Relaxed structures: P63/mmc Ti2AlC(0001) on P-3m1 MgBr2(0001)

19 cells of Ti2AlC(0001) on 12 of MgBr2(0001), with [17-80] along [1-100]; the film is strained by −0.4% and −0.4% in the plane and +0.3% along its normal. The learned potential PET-MAD placed the film on the substrate, for up to three pairs of terminations. DFT then relaxed up to 6 Å on each side of the interface, with the rest of the substrate held and the rest of the film rigid, and the same atoms of each slab alone.

The interface (38 Al, 72 Br, 38 C, 36 Mg and 76 Ti atoms), relaxed in r2SCAN+rVV10:
260
Lattice="0 13.2454 0 -11.4709 -6.6227 0 0 0 43.2" pbc="T T F"
Br -9.557 -5.518 6.945
Br -11.469 -2.206 6.945
Br -7.645 -2.206 6.945
Br -3.821 -2.206 6.945
Br -9.557 1.105 6.945
Br -5.733 1.105 6.945
Br -1.91 1.105 6.945
Br -11.469 4.416 6.945
Br -7.645 4.416 6.945
Br -3.821 4.416 6.945
Br -5.733 7.728 6.945
Br -1.91 7.728 6.945
Mg -9.559 -3.309 8.448
Mg -5.735 -3.309 8.448
Mg -7.647 0.002 8.448
Mg -3.823 0.002 8.448
Mg 0 0.002 8.448
Mg -9.559 3.314 8.448
Mg -5.735 3.314 8.448
Mg -1.912 3.314 8.448
Mg -7.647 6.625 8.448
Mg -3.823 6.625 8.448
Mg 0 6.625 8.448
Mg -1.912 9.936 8.448
Br -11.468 -4.414 9.943
Br -7.645 -4.414 9.943
Br -9.557 -1.102 9.943
Br -5.733 -1.102 9.943
Br -1.909 -1.102 9.943
Br -11.468 2.209 9.943
Br -7.645 2.209 9.943
Br -3.821 2.209 9.943
Br -9.557 5.52 9.943
Br -5.733 5.52 9.943
Br -1.909 5.52 9.943
Br -3.821 8.832 9.943
Br -9.559 -5.519 13.203
Br -7.647 -2.208 13.203
Br -3.824 -2.208 13.203
Br -9.559 1.104 13.203
Br -5.735 1.104 13.203
Br -1.912 1.104 13.203
Br -7.647 4.415 13.203
Br -3.824 4.415 13.203
Br 0 4.415 13.203
Br -5.735 7.726 13.203
Br -1.912 7.727 13.203
Br 0 11.038 13.203
Mg -9.559 -3.311 14.7
Mg -5.735 -3.311 14.7
Mg -7.647 0 14.7
Mg -3.824 0 14.7
Mg 0 0 14.7
Mg -9.559 3.311 14.7
Mg -5.735 3.311 14.7
Mg -1.912 3.311 14.7
Mg -7.647 6.623 14.7
Mg -3.824 6.623 14.7
Mg 0 6.623 14.7
Mg -1.912 9.934 14.7
Br -7.647 -4.415 16.197
Br -9.559 -1.104 16.197
Br -5.735 -1.104 16.197
Br -1.912 -1.104 16.197
Br -7.647 2.208 16.197
Br -3.824 2.208 16.197
Br 0 2.208 16.197
Br -9.559 5.519 16.197
Br -5.735 5.519 16.197
Br -1.912 5.519 16.197
Br -3.824 8.83 16.197
Br 0 8.83 16.197
Br -3.864 4.389 19.131
Br -11.454 -2.21 19.179
Br -1.932 7.762 19.17
Br -1.908 1.015 19.335
Br -5.851 7.745 19.317
Br -7.651 -2.204 19.438
Br -3.862 -2.192 19.416
Br -5.783 1.071 19.407
Br -9.534 1.158 19.364
Br -7.741 4.419 19.429
Br -9.586 7.674 19.449
Br -11.469 4.45 19.461
Mg -1.949 3.338 20.64
Mg -3.824 6.604 20.624
Mg -0.052 6.593 20.679
Mg -9.64 -3.3 20.797
Mg -5.711 3.353 20.751
Mg -1.935 9.866 20.801
Mg -7.704 -0.003 20.916
Mg -3.853 0.032 20.888
Mg -7.642 6.626 20.932
Mg -5.738 9.903 20.893
Mg -0.059 0.019 20.963
Mg -9.599 3.288 20.957
Br -1.955 5.508 22.155
Br -3.819 2.292 22.275
Br -0.085 2.311 22.316
Br -5.637 5.509 22.259
Br -3.822 8.749 22.299
Br -0.089 8.71 22.329
Br -9.646 -1.135 22.359
Br -7.623 -4.378 22.508
Br -2.029 -1.086 22.514
Br -7.685 2.151 22.519
Br -5.78 -1.09 22.591
Br -9.585 5.529 22.609
Ti -2.052 5.533 24.926
Ti -8.703 -3.186 25.001
Ti -5.685 -2.81 25.01
Ti -10.512 -0.748 24.985
Ti -7.479 -0.404 25.006
Ti -4.499 -0.046 25.013
Ti -1.458 0.297 25.007
Ti -9.298 2.054 25.006
Ti -6.287 2.408 25.01
Ti -3.287 2.735 24.971
Ti -0.269 3.071 24.985
Ti -11.109 4.479 25.036
Ti -8.087 4.856 25.038
Ti -5.102 5.211 24.97
Ti -9.931 7.273 25.032
Ti -6.895 7.625 25.005
Ti -3.863 7.987 24.976
Ti -0.831 8.324 24.988
Ti -2.655 10.756 25.005
C -3.475 4.497 26.048
C -10.12 -4.228 26.083
C -7.091 -3.878 26.085
C -8.906 -1.444 26.075
C -5.888 -1.088 26.112
C -2.869 -0.74 26.084
C -10.708 0.996 26.079
C -7.697 1.35 26.084
C -4.684 1.706 26.085
C -1.675 2.044 26.081
C -9.501 3.791 26.102
C -6.485 4.151 26.095
C -0.46 4.829 26.065
C -11.325 6.226 26.11
C -8.303 6.588 26.106
C -5.277 6.94 26.08
C -2.254 7.273 26.062
C -4.068 9.72 26.078
C -1.05 10.061 26.095
Ti -10.327 -2.488 27.264
Ti -7.304 -2.141 27.274
Ti -4.266 -1.788 27.275
Ti -9.109 0.303 27.266
Ti -6.09 0.666 27.278
Ti -3.072 1.007 27.273
Ti -0.059 1.349 27.279
Ti -10.911 2.741 27.279
Ti -7.897 3.101 27.278
Ti -4.874 3.458 27.269
Ti -1.872 3.796 27.256
Ti -9.709 5.534 27.281
Ti -6.687 5.893 27.282
Ti -3.662 6.232 27.255
Ti -0.657 6.57 27.26
Ti -8.509 8.321 27.274
Ti -5.476 8.671 27.269
Ti -2.455 9.01 27.271
Ti -1.254 11.804 27.277
Al -8.706 -3.18 29.535
Al -5.688 -2.831 29.535
Al -10.518 -0.74 29.535
Al -7.499 -0.391 29.535
Al -4.48 -0.043 29.535
Al -1.462 0.306 29.535
Al -9.31 2.049 29.535
Al -6.291 2.397 29.535
Al -3.273 2.746 29.535
Al -0.254 3.095 29.535
Al -11.121 4.489 29.535
Al -8.103 4.837 29.535
Al -5.084 5.186 29.535
Al -2.065 5.534 29.535
Al -9.914 7.277 29.535
Al -6.895 7.626 29.535
Al -3.877 7.974 29.535
Al -0.858 8.323 29.535
Al -2.669 10.763 29.535
Ti -10.316 -2.484 31.787
Ti -7.297 -2.135 31.787
Ti -4.279 -1.787 31.787
Ti -9.108 0.304 31.787
Ti -6.09 0.653 31.787
Ti -3.071 1.002 31.787
Ti -0.052 1.35 31.787
Ti -10.92 2.745 31.787
Ti -7.901 3.093 31.787
Ti -4.882 3.442 31.787
Ti -1.864 3.79 31.787
Ti -9.712 5.533 31.787
Ti -6.693 5.881 31.787
Ti -3.675 6.23 31.787
Ti -0.656 6.579 31.787
Ti -8.505 8.321 31.787
Ti -5.486 8.67 31.787
Ti -2.467 9.019 31.787
Ti -1.26 11.807 31.787
C -10.115 -4.227 32.937
C -7.096 -3.879 32.937
C -8.907 -1.439 32.937
C -5.888 -1.09 32.937
C -2.87 -0.742 32.937
C -10.718 1.001 32.937
C -7.7 1.35 32.937
C -4.681 1.698 32.937
C -1.662 2.047 32.937
C -9.511 3.79 32.937
C -6.492 4.138 32.937
C -3.474 4.487 32.937
C -0.455 4.835 32.937
C -11.322 6.23 32.937
C -8.303 6.578 32.937
C -5.285 6.927 32.937
C -2.266 7.275 32.937
C -4.077 9.715 32.937
C -1.059 10.064 32.937
Ti -8.706 -3.181 34.103
Ti -5.687 -2.833 34.103
Ti -10.517 -0.741 34.103
Ti -7.499 -0.393 34.103
Ti -4.48 -0.044 34.103
Ti -1.461 0.304 34.103
Ti -9.31 2.047 34.103
Ti -6.291 2.396 34.103
Ti -3.272 2.744 34.103
Ti -0.254 3.093 34.103
Ti -11.121 4.487 34.103
Ti -8.102 4.836 34.103
Ti -5.084 5.184 34.103
Ti -2.065 5.533 34.103
Ti -9.914 7.275 34.103
Ti -6.895 7.624 34.103
Ti -3.876 7.973 34.103
Ti -0.857 8.321 34.103
Ti -2.669 10.761 34.103
Al -10.311 -2.486 36.34
Al -7.292 -2.137 36.34
Al -4.274 -1.789 36.34
Al -9.104 0.302 36.34
Al -6.085 0.651 36.34
Al -3.066 1 36.34
Al -0.048 1.348 36.34
Al -10.915 2.742 36.34
Al -7.896 3.091 36.34
Al -4.878 3.44 36.34
Al -1.859 3.788 36.34
Al -9.707 5.531 36.34
Al -6.689 5.879 36.34
Al -3.67 6.228 36.34
Al -0.651 6.577 36.34
Al -8.5 8.319 36.34
Al -5.481 8.668 36.34
Al -2.463 9.016 36.34
Al -1.255 11.805 36.34

The strained slab of P63/mmc Ti2AlC(0001) alone (38 Al, 38 C and 76 Ti atoms), relaxed in r2SCAN+rVV10:
152
Lattice="0 13.2454 0 -11.4709 -6.6227 0 0 0 25.6" pbc="T T F"
Ti -8.709 -3.177 7.115
Ti -5.69 -2.829 7.115
Ti -10.52 -0.738 7.115
Ti -7.501 -0.389 7.115
Ti -4.483 -0.041 7.115
Ti -1.464 0.308 7.115
Ti -9.312 2.051 7.115
Ti -6.294 2.399 7.115
Ti -3.275 2.748 7.115
Ti -0.256 3.096 7.115
Ti -11.124 4.491 7.115
Ti -8.105 4.839 7.115
Ti -5.086 5.188 7.115
Ti -2.068 5.536 7.115
Ti -9.916 7.279 7.115
Ti -6.897 7.628 7.115
Ti -3.879 7.976 7.115
Ti -0.86 8.325 7.115
Ti -2.671 10.765 7.115
C -10.119 -4.225 8.241
C -7.101 -3.876 8.241
C -8.912 -1.436 8.241
C -5.893 -1.088 8.241
C -2.875 -0.739 8.241
C -10.723 1.004 8.241
C -7.704 1.352 8.241
C -4.686 1.701 8.241
C -1.667 2.05 8.241
C -9.516 3.792 8.241
C -6.497 4.141 8.241
C -3.478 4.489 8.241
C -0.46 4.838 8.241
C -11.327 6.232 8.241
C -8.308 6.581 8.241
C -5.29 6.929 8.241
C -2.271 7.278 8.241
C -4.082 9.718 8.241
C -1.063 10.066 8.241
Ti -10.321 -2.483 9.416
Ti -7.303 -2.134 9.416
Ti -4.284 -1.786 9.416
Ti -9.114 0.306 9.416
Ti -6.095 0.654 9.416
Ti -3.076 1.003 9.416
Ti -0.058 1.351 9.416
Ti -10.925 2.746 9.416
Ti -7.906 3.094 9.416
Ti -4.888 3.443 9.416
Ti -1.869 3.791 9.416
Ti -9.717 5.534 9.416
Ti -6.699 5.883 9.416
Ti -3.68 6.231 9.416
Ti -0.661 6.58 9.416
Ti -8.51 8.323 9.416
Ti -5.491 8.671 9.416
Ti -2.473 9.02 9.416
Ti -1.265 11.808 9.416
Al -8.712 -3.177 11.684
Al -5.694 -2.829 11.684
Al -10.523 -0.737 11.684
Al -7.505 -0.389 11.684
Al -4.486 -0.04 11.684
Al -1.467 0.308 11.684
Al -9.316 2.051 11.684
Al -6.297 2.4 11.684
Al -3.279 2.748 11.684
Al -0.26 3.097 11.684
Al -11.127 4.491 11.684
Al -8.108 4.84 11.684
Al -5.09 5.188 11.684
Al -2.071 5.537 11.684
Al -9.92 7.279 11.684
Al -6.901 7.628 11.684
Al -3.882 7.977 11.684
Al -0.864 8.325 11.684
Al -2.675 10.765 11.684
Ti -10.322 -2.482 13.936
Ti -7.303 -2.133 13.936
Ti -4.284 -1.785 13.936
Ti -9.114 0.307 13.936
Ti -6.095 0.655 13.936
Ti -3.077 1.004 13.936
Ti -0.058 1.352 13.936
Ti -10.925 2.747 13.936
Ti -7.907 3.095 13.936
Ti -4.888 3.444 13.936
Ti -1.869 3.792 13.936
Ti -9.718 5.535 13.936
Ti -6.699 5.884 13.936
Ti -3.68 6.232 13.936
Ti -0.662 6.581 13.936
Ti -8.51 8.324 13.936
Ti -5.492 8.672 13.936
Ti -2.473 9.021 13.936
Ti -1.266 11.809 13.936
C -10.12 -4.225 15.086
C -7.102 -3.876 15.086
C -8.913 -1.437 15.086
C -5.894 -1.088 15.086
C -2.875 -0.739 15.086
C -10.724 1.003 15.086
C -7.705 1.352 15.086
C -4.687 1.7 15.086
C -1.668 2.049 15.086
C -9.517 3.792 15.086
C -6.498 4.141 15.086
C -3.479 4.489 15.086
C -0.461 4.838 15.086
C -11.328 6.232 15.086
C -8.309 6.58 15.086
C -5.29 6.929 15.086
C -2.272 7.277 15.086
C -4.083 9.717 15.086
C -1.064 10.066 15.086
Ti -8.712 -3.179 16.252
Ti -5.693 -2.831 16.252
Ti -10.523 -0.739 16.252
Ti -7.504 -0.391 16.252
Ti -4.486 -0.042 16.252
Ti -1.467 0.307 16.252
Ti -9.316 2.049 16.252
Ti -6.297 2.398 16.252
Ti -3.278 2.746 16.252
Ti -0.26 3.095 16.252
Ti -11.127 4.489 16.252
Ti -8.108 4.838 16.252
Ti -5.089 5.186 16.252
Ti -2.071 5.535 16.252
Ti -9.919 7.278 16.252
Ti -6.9 7.626 16.252
Ti -3.882 7.975 16.252
Ti -0.863 8.323 16.252
Ti -2.674 10.763 16.252
Al -10.317 -2.484 18.49
Al -7.298 -2.135 18.49
Al -4.279 -1.787 18.49
Al -9.109 0.305 18.49
Al -6.091 0.653 18.49
Al -3.072 1.002 18.49
Al -0.053 1.35 18.49
Al -10.921 2.744 18.49
Al -7.902 3.093 18.49
Al -4.883 3.442 18.49
Al -1.865 3.79 18.49
Al -9.713 5.533 18.49
Al -6.694 5.882 18.49
Al -3.676 6.23 18.49
Al -0.657 6.579 18.49
Al -8.506 8.322 18.49
Al -5.487 8.67 18.49
Al -2.468 9.019 18.49
Al -1.261 11.807 18.49

The interface (38 Al, 72 Br, 38 C, 36 Mg and 76 Ti atoms), relaxed in r2SCAN+rVV10:
260
Lattice="0 13.2454 0 -11.4709 -6.6227 0 0 0 44.8" pbc="T T F"
Br -9.557 -5.518 7.288
Br -11.469 -2.206 7.288
Br -7.645 -2.206 7.288
Br -3.821 -2.206 7.288
Br -9.557 1.105 7.288
Br -5.733 1.105 7.288
Br -1.91 1.105 7.288
Br -11.469 4.416 7.288
Br -7.645 4.416 7.288
Br -3.821 4.416 7.288
Br -5.733 7.728 7.288
Br -1.91 7.728 7.288
Mg -9.559 -3.309 8.791
Mg -5.735 -3.309 8.791
Mg -7.647 0.002 8.791
Mg -3.823 0.002 8.791
Mg 0 0.002 8.791
Mg -9.559 3.314 8.791
Mg -5.735 3.314 8.791
Mg -1.912 3.314 8.791
Mg -7.647 6.625 8.791
Mg -3.823 6.625 8.791
Mg 0 6.625 8.791
Mg -1.912 9.936 8.791
Br -11.468 -4.414 10.286
Br -7.645 -4.414 10.286
Br -9.557 -1.102 10.286
Br -5.733 -1.102 10.286
Br -1.909 -1.102 10.286
Br -11.468 2.209 10.286
Br -7.645 2.209 10.286
Br -3.821 2.209 10.286
Br -9.557 5.52 10.286
Br -5.733 5.52 10.286
Br -1.909 5.52 10.286
Br -3.821 8.832 10.286
Br -9.559 -5.519 13.546
Br -7.647 -2.208 13.546
Br -3.824 -2.208 13.546
Br -9.559 1.104 13.546
Br -5.735 1.104 13.546
Br -1.912 1.104 13.546
Br -7.647 4.415 13.546
Br -3.824 4.415 13.546
Br 0 4.415 13.546
Br -5.735 7.726 13.546
Br -1.912 7.727 13.546
Br 0 11.038 13.546
Mg -9.559 -3.311 15.043
Mg -5.735 -3.311 15.043
Mg -7.647 0 15.043
Mg -3.824 0 15.043
Mg 0 0 15.043
Mg -9.559 3.311 15.043
Mg -5.735 3.311 15.043
Mg -1.912 3.311 15.043
Mg -7.647 6.623 15.043
Mg -3.824 6.623 15.043
Mg 0 6.623 15.043
Mg -1.912 9.934 15.043
Br -7.647 -4.415 16.541
Br -9.559 -1.104 16.541
Br -5.735 -1.104 16.541
Br -1.912 -1.104 16.541
Br -7.647 2.208 16.541
Br -3.824 2.208 16.541
Br 0 2.208 16.541
Br -9.559 5.519 16.541
Br -5.735 5.519 16.541
Br -1.912 5.519 16.541
Br -3.824 8.83 16.541
Br 0 8.83 16.541
Br -9.555 -5.516 19.624
Br -11.468 -2.207 19.625
Br -7.642 -2.206 19.625
Br -9.555 1.102 19.626
Br -5.726 1.107 19.627
Br -1.904 1.107 19.626
Br -11.466 4.417 19.626
Br -7.645 4.42 19.625
Br -3.82 4.419 19.625
Br -5.733 7.732 19.622
Br -1.908 7.726 19.623
Br -3.815 11.041 19.624
Mg -11.465 -6.621 21.114
Mg -9.554 -3.309 21.113
Mg -5.728 -3.308 21.111
Mg -11.468 0 21.113
Mg -7.64 0.001 21.112
Mg -3.814 0.003 21.114
Mg -9.555 3.312 21.112
Mg -5.731 3.316 21.113
Mg -1.908 3.315 21.114
Mg -7.643 6.628 21.113
Mg -3.821 6.627 21.111
Mg -1.906 9.935 21.111
Br -11.466 -4.412 22.605
Br -7.644 -4.412 22.603
Br -9.553 -1.106 22.602
Br -5.728 -1.103 22.6
Br -1.904 -1.101 22.604
Br -11.466 2.208 22.601
Br -7.642 2.209 22.6
Br -3.816 2.213 22.603
Br -9.557 5.523 22.602
Br -5.732 5.524 22.6
Br -1.907 5.521 22.604
Br -3.817 8.833 22.599
Al -8.364 -4.731 26.296
Al -11.377 -4.373 26.292
Al -6.553 -2.279 26.301
Al -9.557 -1.938 26.298
Al -1.722 -0.181 26.296
Al -4.742 0.169 26.303
Al -7.75 0.507 26.307
Al -10.759 0.851 26.302
Al -2.927 2.603 26.299
Al -5.946 2.944 26.307
Al -8.96 3.29 26.306
Al -1.104 5.034 26.296
Al -4.134 5.375 26.3
Al -7.159 5.721 26.302
Al -10.175 6.078 26.297
Al -2.315 7.822 26.297
Al -5.346 8.166 26.298
Al -0.506 10.268 26.299
Al -3.531 10.622 26.297
Ti -9.968 -5.42 28.517
Ti -8.154 -2.982 28.518
Ti -11.173 -2.632 28.517
Ti -3.325 -0.888 28.517
Ti -6.343 -0.541 28.52
Ti -9.361 -0.193 28.52
Ti -1.514 1.553 28.517
Ti -4.532 1.902 28.52
Ti -7.552 2.248 28.521
Ti -10.571 2.596 28.519
Ti -2.72 4.342 28.518
Ti -5.741 4.689 28.52
Ti -8.761 5.037 28.52
Ti -0.91 6.78 28.517
Ti -3.929 7.129 28.515
Ti -6.949 7.476 28.517
Ti -2.119 9.568 28.515
Ti -5.136 9.916 28.516
Ti -0.309 12.008 28.517
C -9.766 -3.679 29.684
C -4.935 -1.587 29.684
C -7.954 -1.24 29.685
C -10.973 -0.89 29.684
C -0.107 0.505 29.684
C -3.124 0.854 29.684
C -6.143 1.202 29.686
C -9.163 1.55 29.685
C -1.313 3.294 29.684
C -4.332 3.643 29.685
C -7.352 3.991 29.686
C -10.371 4.339 29.685
C -2.521 6.082 29.683
C -5.54 6.431 29.683
C -8.559 6.779 29.684
C -0.711 8.521 29.683
C -3.728 8.87 29.682
C -6.747 9.218 29.683
C -1.918 11.31 29.683
Ti -8.358 -4.724 30.824
Ti -11.377 -4.375 30.825
Ti -6.546 -2.284 30.825
Ti -9.565 -1.936 30.825
Ti -1.717 -0.192 30.824
Ti -4.735 0.156 30.825
Ti -7.754 0.504 30.825
Ti -10.774 0.853 30.825
Ti -2.924 2.597 30.825
Ti -5.943 2.946 30.826
Ti -8.963 3.293 30.825
Ti -1.113 5.037 30.825
Ti -4.132 5.386 30.825
Ti -7.151 5.734 30.825
Ti -10.17 6.082 30.825
Ti -2.321 7.825 30.824
Ti -5.339 8.174 30.824
Ti -0.511 10.265 30.824
Ti -3.528 10.613 30.824
Al -9.969 -5.418 33.106
Al -8.158 -2.978 33.106
Al -11.177 -2.63 33.106
Al -3.328 -0.887 33.106
Al -6.347 -0.538 33.106
Al -9.365 -0.19 33.106
Al -1.517 1.553 33.106
Al -4.536 1.902 33.106
Al -7.554 2.25 33.106
Al -10.573 2.599 33.106
Al -2.724 4.341 33.106
Al -5.743 4.69 33.106
Al -8.762 5.039 33.106
Al -0.913 6.782 33.106
Al -3.932 7.13 33.106
Al -6.95 7.479 33.106
Al -2.121 9.57 33.106
Al -5.139 9.918 33.106
Al -0.309 12.01 33.106
Ti -8.359 -4.724 35.368
Ti -11.378 -4.375 35.368
Ti -6.548 -2.284 35.368
Ti -9.566 -1.935 35.368
Ti -1.718 -0.192 35.368
Ti -4.737 0.156 35.368
Ti -7.755 0.505 35.368
Ti -10.774 0.853 35.368
Ti -2.925 2.596 35.368
Ti -5.944 2.945 35.368
Ti -8.963 3.293 35.368
Ti -1.114 5.036 35.368
Ti -4.133 5.385 35.368
Ti -7.152 5.733 35.368
Ti -10.17 6.082 35.368
Ti -2.322 7.825 35.368
Ti -5.34 8.173 35.368
Ti -0.51 10.264 35.368
Ti -3.529 10.613 35.368
C -9.767 -3.678 36.519
C -4.937 -1.587 36.519
C -7.956 -1.238 36.519
C -10.974 -0.889 36.519
C -0.107 0.505 36.519
C -3.126 0.853 36.519
C -6.145 1.202 36.519
C -9.163 1.55 36.519
C -1.315 3.293 36.519
C -4.333 3.642 36.519
C -7.352 3.99 36.519
C -10.371 4.339 36.519
C -2.522 6.082 36.519
C -5.541 6.43 36.519
C -8.559 6.779 36.519
C -0.711 8.522 36.519
C -3.73 8.87 36.519
C -6.748 9.219 36.519
C -1.918 11.31 36.519
Ti -9.968 -5.419 37.677
Ti -8.157 -2.979 37.677
Ti -11.175 -2.631 37.677
Ti -3.327 -0.888 37.677
Ti -6.346 -0.539 37.677
Ti -9.364 -0.191 37.677
Ti -1.516 1.552 37.677
Ti -4.534 1.901 37.677
Ti -7.553 2.249 37.677
Ti -10.572 2.598 37.677
Ti -2.723 4.341 37.677
Ti -5.742 4.689 37.677
Ti -8.761 5.038 37.677
Ti -0.912 6.781 37.677
Ti -3.931 7.129 37.677
Ti -6.949 7.478 37.677
Ti -2.119 9.569 37.677
Ti -5.138 9.918 37.677
Ti -0.308 12.009 37.677

The strained slab of P63/mmc Ti2AlC(0001) alone (38 Al, 38 C and 76 Ti atoms), relaxed in r2SCAN+rVV10:
152
Lattice="0 13.2454 0 -11.4709 -6.6227 0 0 0 25.6" pbc="T T F"
Al -8.358 -4.725 7.106
Al -11.377 -4.376 7.106
Al -6.547 -2.285 7.106
Al -9.566 -1.937 7.106
Al -1.717 -0.194 7.106
Al -4.736 0.155 7.106
Al -7.755 0.504 7.106
Al -10.773 0.852 7.106
Al -2.925 2.595 7.106
Al -5.943 2.943 7.106
Al -8.962 3.292 7.106
Al -1.114 5.035 7.106
Al -4.132 5.383 7.106
Al -7.151 5.732 7.106
Al -10.17 6.081 7.106
Al -2.321 7.823 7.106
Al -5.34 8.172 7.106
Al -0.51 10.263 7.106
Al -3.529 10.612 7.106
Ti -9.967 -5.421 9.336
Ti -8.156 -2.981 9.336
Ti -11.174 -2.633 9.336
Ti -3.326 -0.89 9.336
Ti -6.345 -0.541 9.336
Ti -9.363 -0.193 9.336
Ti -1.515 1.55 9.336
Ti -4.533 1.899 9.336
Ti -7.552 2.247 9.336
Ti -10.571 2.596 9.336
Ti -2.722 4.339 9.336
Ti -5.741 4.687 9.336
Ti -8.759 5.036 9.336
Ti -0.911 6.779 9.336
Ti -3.93 7.127 9.336
Ti -6.948 7.476 9.336
Ti -2.118 9.567 9.336
Ti -5.137 9.916 9.336
Ti -0.307 12.007 9.336
C -9.766 -3.679 10.501
C -4.937 -1.588 10.501
C -7.955 -1.24 10.501
C -10.974 -0.891 10.501
C -0.107 0.503 10.501
C -3.125 0.852 10.501
C -6.144 1.2 10.501
C -9.163 1.549 10.501
C -1.314 3.292 10.501
C -4.333 3.64 10.501
C -7.351 3.989 10.501
C -10.37 4.338 10.501
C -2.522 6.08 10.501
C -5.54 6.429 10.501
C -8.559 6.778 10.501
C -0.71 8.52 10.501
C -3.729 8.869 10.501
C -6.748 9.217 10.501
C -1.918 11.309 10.501
Ti -8.359 -4.725 11.641
Ti -11.377 -4.376 11.641
Ti -6.547 -2.285 11.641
Ti -9.566 -1.936 11.641
Ti -1.718 -0.193 11.641
Ti -4.736 0.155 11.641
Ti -7.755 0.504 11.641
Ti -10.774 0.852 11.641
Ti -2.925 2.595 11.641
Ti -5.944 2.944 11.641
Ti -8.962 3.292 11.641
Ti -1.114 5.035 11.641
Ti -4.133 5.383 11.641
Ti -7.151 5.732 11.641
Ti -10.17 6.081 11.641
Ti -2.321 7.823 11.641
Ti -5.34 8.172 11.641
Ti -0.51 10.263 11.641
Ti -3.529 10.612 11.641
Al -9.97 -5.421 13.919
Al -8.159 -2.981 13.919
Al -11.178 -2.632 13.919
Al -3.329 -0.889 13.919
Al -6.348 -0.541 13.919
Al -9.367 -0.192 13.919
Al -1.518 1.551 13.919
Al -4.537 1.899 13.919
Al -7.555 2.248 13.919
Al -10.574 2.596 13.919
Al -2.725 4.339 13.919
Al -5.744 4.688 13.919
Al -8.763 5.036 13.919
Al -0.914 6.779 13.919
Al -3.933 7.128 13.919
Al -6.952 7.476 13.919
Al -2.122 9.568 13.919
Al -5.14 9.916 13.919
Al -0.311 12.008 13.919
Ti -8.36 -4.726 16.18
Ti -11.379 -4.377 16.18
Ti -6.549 -2.286 16.18
Ti -9.568 -1.937 16.18
Ti -1.719 -0.195 16.18
Ti -4.738 0.154 16.18
Ti -7.756 0.502 16.18
Ti -10.775 0.851 16.18
Ti -2.926 2.594 16.18
Ti -5.945 2.942 16.18
Ti -8.964 3.291 16.18
Ti -1.115 5.034 16.18
Ti -4.134 5.382 16.18
Ti -7.153 5.731 16.18
Ti -10.171 6.079 16.18
Ti -2.323 7.822 16.18
Ti -5.341 8.171 16.18
Ti -0.512 10.262 16.18
Ti -3.53 10.611 16.18
C -9.768 -3.68 17.331
C -4.938 -1.589 17.331
C -7.957 -1.24 17.331
C -10.976 -0.892 17.331
C -0.108 0.502 17.331
C -3.127 0.851 17.331
C -6.146 1.2 17.331
C -9.164 1.548 17.331
C -1.316 3.291 17.331
C -4.335 3.639 17.331
C -7.353 3.988 17.331
C -10.372 4.337 17.331
C -2.523 6.08 17.331
C -5.542 6.428 17.331
C -8.561 6.777 17.331
C -0.712 8.519 17.331
C -3.731 8.868 17.331
C -6.749 9.216 17.331
C -1.919 11.308 17.331
Ti -9.969 -5.421 18.489
Ti -8.158 -2.981 18.489
Ti -11.177 -2.633 18.489
Ti -3.328 -0.89 18.489
Ti -6.347 -0.542 18.489
Ti -9.365 -0.193 18.489
Ti -1.517 1.55 18.489
Ti -4.535 1.899 18.489
Ti -7.554 2.247 18.489
Ti -10.573 2.596 18.489
Ti -2.724 4.338 18.489
Ti -5.743 4.687 18.489
Ti -8.762 5.035 18.489
Ti -0.913 6.778 18.489
Ti -3.932 7.127 18.489
Ti -6.95 7.476 18.489
Ti -2.121 9.567 18.489
Ti -5.139 9.915 18.489
Ti -0.309 12.007 18.489
